Relaxed structures: Im-3m Nb(100) on Pbcn BiVO4(010)

5 cells of Nb(100) on 2 of BiVO4(010), with [02-1] along [10-1]; the film is strained by +0.9% and −3.7% in the plane and +1.9% along its normal. The learned potential PET-MAD placed the film on the substrate, for up to three pairs of terminations. DFT then relaxed up to 6 Å on each side of the interface, with the rest of the substrate held and the rest of the film rigid, and the same atoms of each slab alone.

The interface (Bi16Nb35O64V16), relaxed in r2SCAN+rVV10:
131
Lattice="5.0138 5.2567 0 -5.0138 5.2567 0 0 0 48" pbc="T T F"
O 1.741 2.43 6.912
O -1.748 5.453 6.905
O 3.266 5.453 6.905
O 1.741 7.686 6.912
Bi 0.001 3.939 7.88
V -2.508 6.568 7.861
V 2.506 6.568 7.861
Bi 0.001 9.196 7.88
O -1.226 2.207 8.774
O -3.784 5.672 8.779
O 1.23 5.672 8.779
O -1.226 7.463 8.774
O 1.199 3.08 9.625
O -1.198 4.799 9.622
O 3.816 4.799 9.622
O 1.199 8.337 9.625
V -2.508 3.944 10.462
V 2.506 3.944 10.462
Bi 0 1.316 10.572
Bi 0 6.572 10.572
O -1.792 2.84 11.495
O -3.222 5.048 11.497
O 1.792 5.048 11.497
O -1.792 8.096 11.495
O 0.737 2.415 12.852
O -0.737 5.47 12.852
O 4.276 5.47 12.852
O 0.737 7.671 12.852
Bi -2.507 3.942 13.747
Bi 2.507 3.942 13.747
V 0 1.314 13.899
V 0 6.571 13.899
O -1.279 2.19 14.755
O -3.735 5.695 14.755
O 1.279 5.695 14.755
O -1.279 7.447 14.755
O 1.279 3.066 15.564
O -1.279 4.819 15.564
O 3.735 4.819 15.564
O 1.279 8.323 15.564
V 0 3.942 16.42
V 0 9.199 16.42
Bi -2.507 6.571 16.573
Bi 2.507 6.571 16.573
O -0.737 2.842 17.467
O -4.276 5.043 17.467
O 0.737 5.043 17.467
O -0.737 8.099 17.467
O 1.77 2.415 18.814
O -1.77 5.47 18.814
O 3.244 5.47 18.814
O 1.769 7.671 18.814
Bi 0 3.942 19.709
Bi 0 9.199 19.709
V -2.507 6.571 19.862
V 2.507 6.571 19.862
O -1.228 2.19 20.717
O -3.786 5.695 20.717
O 1.228 5.695 20.717
O -1.228 7.447 20.717
O 1.228 3.066 21.527
O -1.228 4.819 21.527
O 3.786 4.819 21.527
O 1.228 8.323 21.527
V -2.507 3.942 22.382
V 2.507 3.942 22.382
Bi 0 1.314 22.535
Bi 0 6.571 22.535
O -1.77 2.842 23.43
O -3.244 5.043 23.43
O 1.769 5.043 23.43
O -1.77 8.099 23.43
O 0.692 2.459 24.811
O -0.79 5.53 24.811
O 4.188 5.556 24.773
O 0.709 7.711 24.824
Bi 2.719 4.077 25.649
Bi -2.372 3.954 25.671
V 0.095 1.299 25.843
V 0.132 6.513 25.843
O 1.489 5.658 26.457
O -3.446 5.778 26.477
O -0.91 2.177 26.975
O -0.903 7.385 27.047
O 4.145 4.685 27.31
O -1.148 4.704 27.444
O 1.526 8.449 27.599
O 1.467 3.1 27.879
V -0.19 3.401 28.271
V 0.052 8.829 28.26
Bi -2.35 6.372 28.419
Bi 2.323 5.569 29.367
O -0.68 7.7 29.593
O -0.718 2.446 29.735
O -4.456 4.697 29.651
O 0.169 4.772 29.666
Nb 0.715 3.302 31.114
Nb -0.213 6.26 31.135
Nb -0.968 9.219 31.084
Nb -2.016 2.256 31.315
Nb -3.345 5.181 31.294
Nb 1.921 5.276 32.787
Nb -0.14 1.035 32.93
Nb -2.208 7.331 32.864
Nb -1.126 4.225 32.958
Nb 0.841 8.381 32.961
Nb 0.892 3.175 34.518
Nb 3.85 4.168 34.512
Nb -0.133 6.298 34.495
Nb 2.871 7.351 34.545
Nb -3.148 5.249 34.567
Nb -0.128 1.05 36.205
Nb -1.131 4.204 36.205
Nb 1.877 5.255 36.205
Nb -2.134 7.358 36.205
Nb 0.875 8.41 36.205
Nb 0.875 3.152 37.891
Nb 3.883 4.204 37.891
Nb -3.137 5.255 37.891
Nb -0.128 6.307 37.891
Nb 2.88 7.358 37.891
Nb -0.126 1.047 39.568
Nb -1.129 4.201 39.568
Nb 1.879 5.252 39.568
Nb -2.132 7.355 39.568
Nb 0.876 8.406 39.568
Nb 0.878 3.143 41.083
Nb 3.886 4.195 41.083
Nb -3.133 5.246 41.083
Nb -0.125 6.298 41.083
Nb 2.883 7.349 41.083

The strained slab of Im-3m Nb(100) alone (Nb35), relaxed in r2SCAN+rVV10:
35
Lattice="5.0138 5.2567 0 -5.0138 5.2567 0 0 0 23.04" pbc="T T F"
Nb 0.872 3.114 6.654
Nb 3.881 4.165 6.654
Nb -3.139 5.217 6.654
Nb -0.13 6.268 6.654
Nb 2.878 7.319 6.654
Nb -0.13 1.014 8.161
Nb -1.133 4.168 8.161
Nb 1.875 5.219 8.161
Nb -2.136 7.322 8.161
Nb 0.872 8.373 8.161
Nb 0.873 3.119 9.801
Nb 3.881 4.171 9.801
Nb -3.138 5.222 9.801
Nb -0.13 6.273 9.801
Nb 2.878 7.324 9.801
Nb -0.129 1.019 11.518
Nb -1.132 4.173 11.518
Nb 1.876 5.224 11.518
Nb -2.135 7.327 11.518
Nb 0.873 8.379 11.518
Nb 0.873 3.121 13.204
Nb 3.882 4.173 13.204
Nb -3.138 5.224 13.204
Nb -0.129 6.275 13.204
Nb 2.879 7.327 13.204
Nb -0.127 1.016 14.88
Nb -1.13 4.17 14.88
Nb 1.878 5.221 14.88
Nb -2.133 7.324 14.88
Nb 0.875 8.375 14.88
Nb 0.876 3.112 16.396
Nb 3.885 4.164 16.396
Nb -3.135 5.215 16.396
Nb -0.126 6.266 16.396
Nb 2.882 7.318 16.396
